Relaxed structures: Fm-3m Au(111) on Pnma GdAlO3(110)

6 cells of Au(111) on 1 of GdAlO3(110), with [1-21] along [001]; the film is strained by +4.2% and +3.5% in the plane and −5.0% along its normal. The learned potential PET-MAD placed the film on the substrate, for up to three pairs of terminations. DFT then relaxed up to 6 Å on each side of the interface, with the rest of the substrate held and the rest of the film rigid, and the same atoms of each slab alone.

The interface (Al18Au30Gd18O54), relaxed in r2SCAN+rVV10:
120
Lattice="5.2143 0 0 0 9.0917 0 0 0 44.8" pbc="T T F"
O 2.155 6.427 7.181
O 4.229 4.187 7.418
Gd 0.057 6.229 7.399
O 4.351 8.203 7.408
Al 2.818 7.651 8.274
Al 0.044 3.306 8.49
O 1.366 2.19 8.749
Gd 5.204 0.268 9.086
Gd 2.799 4.566 9.288
O 0.622 4.808 9.263
O 2.982 0.072 9.389
O 3.769 6.531 9.365
O 1.116 7.435 9.35
O 4.079 2.549 9.605
Al 2.533 1.658 10.285
Al 0.063 6.21 10.423
O 1.054 0.776 11.086
O 2.144 3.249 11.242
Gd 2.538 7.871 11.272
O 4.166 5 11.411
O 1.521 5.873 11.518
O 4.769 7.635 11.553
Gd 5.143 2.981 11.683
O 3.665 1.038 11.781
Al 5.194 0.097 12.507
Al 2.607 4.671 12.458
O 1.489 8.292 13.249
Gd 0.05 6.279 13.403
O 0.397 1.655 13.511
O 3.725 3.526 13.558
O 1.118 4.235 13.598
O 3.004 6.106 13.645
Gd 2.657 1.483 13.753
O 4.096 8.561 13.906
Al 0 3.115 14.652
Al 2.607 7.661 14.652
O 1.118 6.76 15.398
Gd 2.558 4.747 15.551
O 2.21 0.123 15.66
O 4.096 1.994 15.707
O 1.489 2.703 15.746
O 4.817 4.574 15.793
Gd 5.165 9.042 15.902
O 3.725 7.029 16.055
Al 2.607 1.583 16.801
Al 0 6.128 16.801
O 1.489 5.228 17.547
Gd 0.05 3.215 17.7
O 0.397 7.683 17.809
O 3.725 0.462 17.856
O 1.118 1.171 17.895
O 3.004 3.042 17.942
Gd 2.657 7.51 18.051
O 4.096 5.497 18.204
Al 0 0.051 18.95
Al 2.607 4.596 18.95
O 1.118 3.696 19.696
Gd 2.558 1.682 19.849
O 2.21 6.151 19.958
O 4.096 8.022 20.005
O 1.489 8.73 20.044
O 4.817 1.51 20.091
Gd 5.165 5.978 20.2
O 3.725 3.964 20.353
Al 0.005 3.061 21.104
Al 2.601 7.596 21.138
O 1.511 2.152 21.858
Gd 0.056 0.168 21.958
O 0.387 4.604 22.087
O 3.697 6.433 22.128
O 1.069 7.22 22.188
Gd 2.649 4.403 22.324
O 3.017 9.038 22.327
O 4.127 2.394 22.515
Al 5.157 6.05 23.206
Al 2.669 1.517 23.328
O 1.145 0.656 24.03
O 2.255 3.091 24.249
O 1.443 5.689 24.227
O 4.082 4.847 24.305
O 4.673 7.488 24.342
Gd 2.457 7.691 24.3
Gd 5.212 2.882 24.543
O 3.846 0.944 24.805
Al 5.202 8.99 25.162
Al 2.436 4.613 25.307
O 0.946 4.088 26.231
O 1.091 8.106 26.158
O 3.001 5.967 26.333
Gd 0 6.094 26.283
Au 0.684 1.328 28.486
Au 3.314 2.743 28.521
Au 3.352 8.986 28.543
Au 0.667 4.119 28.603
Au 3.094 5.921 28.62
Au 0.695 7.624 28.735
Au 5.04 5.851 30.727
Au 2.337 1.355 30.834
Au 2.426 4.354 30.83
Au 4.976 2.861 30.873
Au 2.465 7.422 30.875
Au 4.966 9 30.908
Au 4.134 1.365 33.084
Au 1.526 2.88 33.084
Au 4.134 4.396 33.084
Au 1.526 5.911 33.084
Au 4.134 7.426 33.084
Au 1.526 8.941 33.084
Au 0.661 1.362 35.334
Au 3.269 2.877 35.334
Au 0.661 4.393 35.334
Au 3.269 5.908 35.334
Au 0.661 7.423 35.334
Au 3.269 8.938 35.334
Au 2.405 1.362 37.624
Au 5.012 2.877 37.624
Au 2.405 4.393 37.624
Au 5.012 5.908 37.624
Au 2.405 7.423 37.624
Au 5.012 8.939 37.624

The strained slab of Fm-3m Au(111) alone (Au30), relaxed in r2SCAN+rVV10:
30
Lattice="5.2143 0 0 0 9.0917 0 0 0 22.4" pbc="T T F"
Au 0.643 1.316 6.704
Au 3.25 2.832 6.704
Au 0.643 4.347 6.704
Au 3.25 5.862 6.704
Au 0.643 7.377 6.704
Au 3.25 8.893 6.704
Au 2.389 1.315 8.957
Au 4.997 2.83 8.957
Au 2.389 4.345 8.957
Au 4.997 5.861 8.957
Au 2.389 7.376 8.957
Au 4.997 8.891 8.957
Au 4.121 1.314 11.198
Au 1.514 2.829 11.198
Au 4.121 4.344 11.198
Au 1.514 5.859 11.198
Au 4.121 7.375 11.198
Au 1.514 8.89 11.198
Au 0.649 1.311 13.448
Au 3.256 2.826 13.448
Au 0.649 4.341 13.448
Au 3.256 5.857 13.448
Au 0.649 7.372 13.448
Au 3.256 8.887 13.448
Au 2.392 1.311 15.738
Au 5 2.826 15.738
Au 2.392 4.341 15.738
Au 5 5.857 15.738
Au 2.392 7.372 15.738
Au 5 8.887 15.738

The interface (Al18Au30Gd18O54), relaxed in r2SCAN+rVV10:
120
Lattice="5.2143 0 0 0 9.0917 0 0 0 44.8" pbc="T T F"
O 2.391 8.604 7.007
Gd 2.767 1.612 7.23
O 4.97 1.577 7.407
O 3.52 3.736 7.621
Al 5.059 3.148 8.403
Al 2.582 7.735 8.457
O 1.564 2.241 9.013
Gd 0.101 0.332 9.235
O 0.46 4.661 9.209
O 3.606 6.56 9.281
O 1.079 7.408 9.355
O 3.093 0.092 9.472
Gd 2.656 4.477 9.487
O 4.163 2.474 9.845
Al 5.199 6.157 10.264
Al 2.625 1.638 10.505
O 1.114 0.729 11.175
O 2.176 3.189 11.442
O 4.111 5.033 11.431
Gd 2.553 7.779 11.371
O 1.485 5.794 11.491
O 4.778 7.616 11.558
Gd 5.177 3.042 11.743
O 3.688 0.993 11.899
Al 2.608 4.659 12.534
Al 5.198 0.088 12.567
O 1.489 8.292 13.307
Gd 0.05 6.279 13.46
O 0.397 1.655 13.569
O 3.725 3.526 13.616
O 1.118 4.235 13.655
O 3.004 6.106 13.702
Gd 2.657 1.483 13.811
O 4.096 8.561 13.964
Al 0 3.115 14.71
Al 2.607 7.661 14.71
O 1.118 6.76 15.456
Gd 2.558 4.747 15.609
O 2.21 0.123 15.718
O 4.096 1.994 15.765
O 1.489 2.703 15.804
O 4.817 4.574 15.851
Gd 5.165 9.042 15.96
O 3.725 7.029 16.113
Al 2.607 1.583 16.859
Al 0 6.128 16.859
O 1.489 5.228 17.605
Gd 0.05 3.215 17.758
O 3.725 0.462 17.914
O 0.397 7.683 17.867
O 1.118 1.171 17.953
O 3.004 3.042 18
Gd 2.657 7.51 18.109
O 4.096 5.497 18.262
Al 0 0.051 19.008
Al 2.607 4.596 19.008
O 1.118 3.696 19.754
Gd 2.558 1.682 19.907
O 2.21 6.151 20.016
O 4.817 1.51 20.149
O 4.096 8.022 20.062
O 1.489 8.73 20.102
Gd 5.165 5.978 20.258
O 3.725 3.964 20.411
Al 0.005 3.068 21.173
Al 2.614 7.616 21.173
O 1.495 2.176 21.858
Gd 0.035 0.117 22.032
O 0.392 4.637 22.181
O 3.757 6.523 22.206
O 3.002 0.002 22.283
Gd 2.638 4.503 22.326
O 1.152 7.18 22.302
O 4.088 2.433 22.586
Al 2.575 1.55 23.253
Al 0.003 6.112 23.437
O 1.104 0.682 23.955
Gd 2.562 7.743 24.231
O 2.103 3.101 24.251
O 4.049 4.961 24.286
O 1.51 5.662 24.528
O 4.79 7.633 24.453
Gd 5.063 2.914 24.597
O 3.696 0.889 24.77
Al 2.637 4.525 25.234
Al 0.143 0.023 25.344
O 1.622 8.421 26.154
O 0.355 1.601 26.363
O 3.34 3.524 26.456
Gd 2.56 1.388 26.672
Au 1.267 7.847 28.488
Au 3.697 6.454 28.564
Au 3.325 3.719 28.723
Au 0.875 5.051 28.667
Au 3.962 0.039 28.806
Au 0.499 2.226 28.771
Au 2.776 1.931 30.773
Au 0.105 6.676 30.925
Au 0.245 0.558 31.021
Au 0.071 3.635 31.032
Au 2.685 5.093 30.996
Au 2.67 8.038 30.982
Au 1.86 0.541 33.214
Au 4.467 2.056 33.214
Au 1.86 3.572 33.214
Au 4.467 5.087 33.214
Au 1.86 6.602 33.214
Au 4.467 8.117 33.214
Au 3.602 0.538 35.464
Au 0.995 2.053 35.464
Au 3.602 3.569 35.464
Au 0.995 5.084 35.464
Au 3.602 6.599 35.464
Au 0.995 8.114 35.464
Au 0.131 0.538 37.754
Au 2.739 2.054 37.754
Au 0.131 3.569 37.754
Au 2.739 5.084 37.754
Au 0.131 6.599 37.754
Au 2.739 8.115 37.754
